Relaxed surfaces of TaSe2Br2 (C2/m)

Miller indices refer to the conventional cell with roughly a = 6.7 Å, b = 11.7 Å, c = 7.2 Å, beta = 111.8°. A slab's termination, or an adsorbate's site, needn't be the most stable one. Unless it was free, the lattice is the bulk crystal's, which may come from another functional.

A (001) slab (8 Br, 8 Se and 4 Ta atoms), relaxed in r2SCAN+rVV10:
20
Lattice="6.6572 0 0 3.3286 5.8376 0 0 0 25.9911" pbc="T T F"
Se 3.916 0 7.493
Br 6.067 2.444 8.154
Br 2.738 3.393 8.154
Se 2.024 0 8.795
Ta 3.999 1.455 9.681
Ta 7.328 4.382 9.681
Se 5.977 0 10.568
Br 1.928 2.45 11.203
Br 5.257 3.388 11.203
Se 4.088 0 11.872
Se 1.288 0 14.119
Br 3.448 2.45 14.788
Br 6.776 3.388 14.788
Se 6.056 0 15.424
Ta 1.377 1.455 16.31
Ta 4.705 4.382 16.31
Se 3.352 0 17.196
Br 5.966 2.444 17.837
Br 2.638 3.393 17.837
Se 1.46 0 18.498

A (011) slab (16 Br, 16 Se and 8 Ta atoms), relaxed in r2SCAN+rVV10:
40
Lattice="6.6572 0 0 2.6462 13.4653 0 0 0 28.7109" pbc="T T F"
Br 4.62 12.695 7.884
Se 0.67 2.62 8.193
Se 5.34 2.116 9.276
Ta 0.563 0.38 9.546
Br 2.744 4.549 9.929
Br 8.184 12.07 9.902
Br 6.075 5.378 10.375
Ta 0.678 2.954 10.808
Se 2.652 1.185 10.853
Se 3.938 7.863 11.002
Se 0.779 0.663 12.112
Se 2.04 7.226 12.127
Ta 4.009 5.518 12.194
Br 5.254 3.082 12.591
Br 6.078 9.667 12.791
Br 1.948 3.905 13.042
Br 2.754 10.478 13.274
Ta 4.013 8.047 13.626
Se 5.993 6.345 13.672
Se 7.244 12.914 13.891
Se 4.107 5.709 14.82
Se 5.358 12.278 15.039
Ta 7.338 10.576 15.085
Br 1.94 8.145 15.437
Br 6.757 1.252 15.669
Br 5.273 8.956 15.919
Br 3.45 2.076 16.12
Ta 7.342 13.105 16.517
Se 1.268 4.495 16.599
Se 2.653 11.397 16.583
Se 7.413 10.76 17.709
Ta 1.37 2.204 17.903
Se 6.053 3.973 17.858
Br 5.276 13.245 18.336
Br 5.96 0.609 18.782
Br 3.167 6.553 18.809
Ta 1.485 4.778 19.165
Se 3.364 3.042 19.435
Se 1.377 2.538 20.517
Br 6.731 5.928 20.827

A (11-2) slab (16 Br, 16 Se and 8 Ta atoms), relaxed in r2SCAN+rVV10:
40
Lattice="6.7199 0 0 1.4355 11.4408 0 0 0 28.5319" pbc="T T F"
Se 6.632 0.996 7.464
Br 3.163 0.389 7.747
Br 5.946 8.691 8.037
Se 2.394 9.492 8.994
Ta 6.823 10.816 9.077
Se 5.786 1.939 9.404
Br 2.321 3.127 9.585
Ta 1.255 0.543 9.693
Se 3.375 6.041 10.823
Br 6.557 5.115 10.974
Br 4.987 10.979 10.952
Se 1.543 10.038 11.072
Ta 2.145 4.119 12.135
Br 1.051 1.575 12.209
Se 4.382 2.786 12.259
Se 2.437 6.612 12.84
Ta 4.675 5.278 12.979
Br 5.752 7.82 12.97
Br 6.975 4.284 14.135
Se 6.812 10.709 14.248
Se 3.455 3.345 14.284
Br 3.292 9.77 14.397
Br 4.515 6.234 15.562
Ta 5.592 8.776 15.553
Se 1.11 7.442 15.692
Br 1.061 1.038 16.323
Se 5.885 11.268 16.273
Ta 1.403 9.934 16.397
Se 2.004 4.015 17.46
Br 5.28 3.075 17.58
Br 3.71 8.939 17.557
Se 6.892 8.012 17.709
Ta 0.856 2.07 18.839
Br 7.946 10.927 18.946
Se 3.046 0.674 19.128
Ta 3.444 3.238 19.455
Se 1.153 4.562 19.538
Br 4.321 5.363 20.495
Br 5.669 2.224 20.785
Se 2.199 1.617 21.068

A (111) slab (16 Br, 16 Se and 8 Ta atoms), relaxed in r2SCAN+rVV10:
40
Lattice="6.7199 0 0 -2.1116 10.5034 0 0 0 29.5402" pbc="T T F"
Br 2.647 3.854 7.293
Se 4.888 0.377 7.521
Se 5.754 2.517 7.62
Br 1.632 0.22 8.429
Ta 3.463 2.062 8.863
Ta 6.041 1.102 9.785
Br 3.712 8.887 10.021
Br 1.23 2.993 10.239
Se 4.696 3.082 10.914
Se 3.848 0.946 11.195
Se -0.628 6.35 11.188
Se 0.301 8.451 11.177
Br 2.891 6.254 12.117
Br 0.379 0.441 12.258
Ta 4.783 8.223 12.496
Ta 0.587 7.105 13.397
Br 0.421 4.375 13.67
Br 2.478 9.081 13.753
Se 5.066 6.884 14.719
Se -0.719 8.979 14.702
Se 2.789 1.885 14.839
Se 3.724 3.98 14.821
Br 6.312 1.783 15.788
Br 1.649 6.49 15.87
Ta 1.483 3.759 16.144
Ta 4.007 2.641 17.044
Br 1.691 10.423 17.282
Br -0.821 4.611 17.423
Se -1.778 9.919 18.346
Se 1.77 2.413 18.363
Se 2.698 4.514 18.352
Se 4.094 7.782 18.626
Br 0.841 7.871 19.301
Br 5.079 1.977 19.519
Ta 2.749 9.763 19.755
Ta -1.393 8.803 20.677
Br 2.549 0.141 21.112
Se 3.036 8.347 21.92
Se 3.903 10.487 22.019
Br -0.577 7.01 22.247

A (001) slab (12 Br, 12 Se and 6 Ta atoms), relaxed in r2SCAN+rVV10 with the first 10 atoms held:
30
Lattice="6.6572 0 0 3.3286 5.8376 0 0 0 32.6996" pbc="T T F"
Se 1.275 0 14.159
Br 3.433 2.449 14.824
Br 6.762 3.389 14.824
Se 6.045 0 15.463
Ta 1.365 1.455 16.35
Ta 4.693 4.383 16.35
Se 3.342 0 17.237
Br 5.954 2.449 17.876
Br 2.625 3.389 17.876
Se 1.455 0 18.541
Se 3.907 0 7.545
Br 6.058 2.444 8.206
Br 2.73 3.394 8.206
Se 2.015 0 8.847
Ta 3.99 1.454 9.733
Ta 7.319 4.383 9.733
Se 5.969 0 10.62
Br 1.919 2.45 11.255
Br 5.247 3.387 11.255
Se 4.079 0 11.924
Se 5.308 0 20.776
Br 7.468 2.45 21.445
Br 4.14 3.387 21.445
Se 3.418 0 22.079
Ta 5.397 1.454 22.967
Ta 8.725 4.383 22.967
Se 0.715 0 23.853
Br 3.328 2.444 24.493
Br 6.657 3.394 24.493
Se 5.48 0 25.154
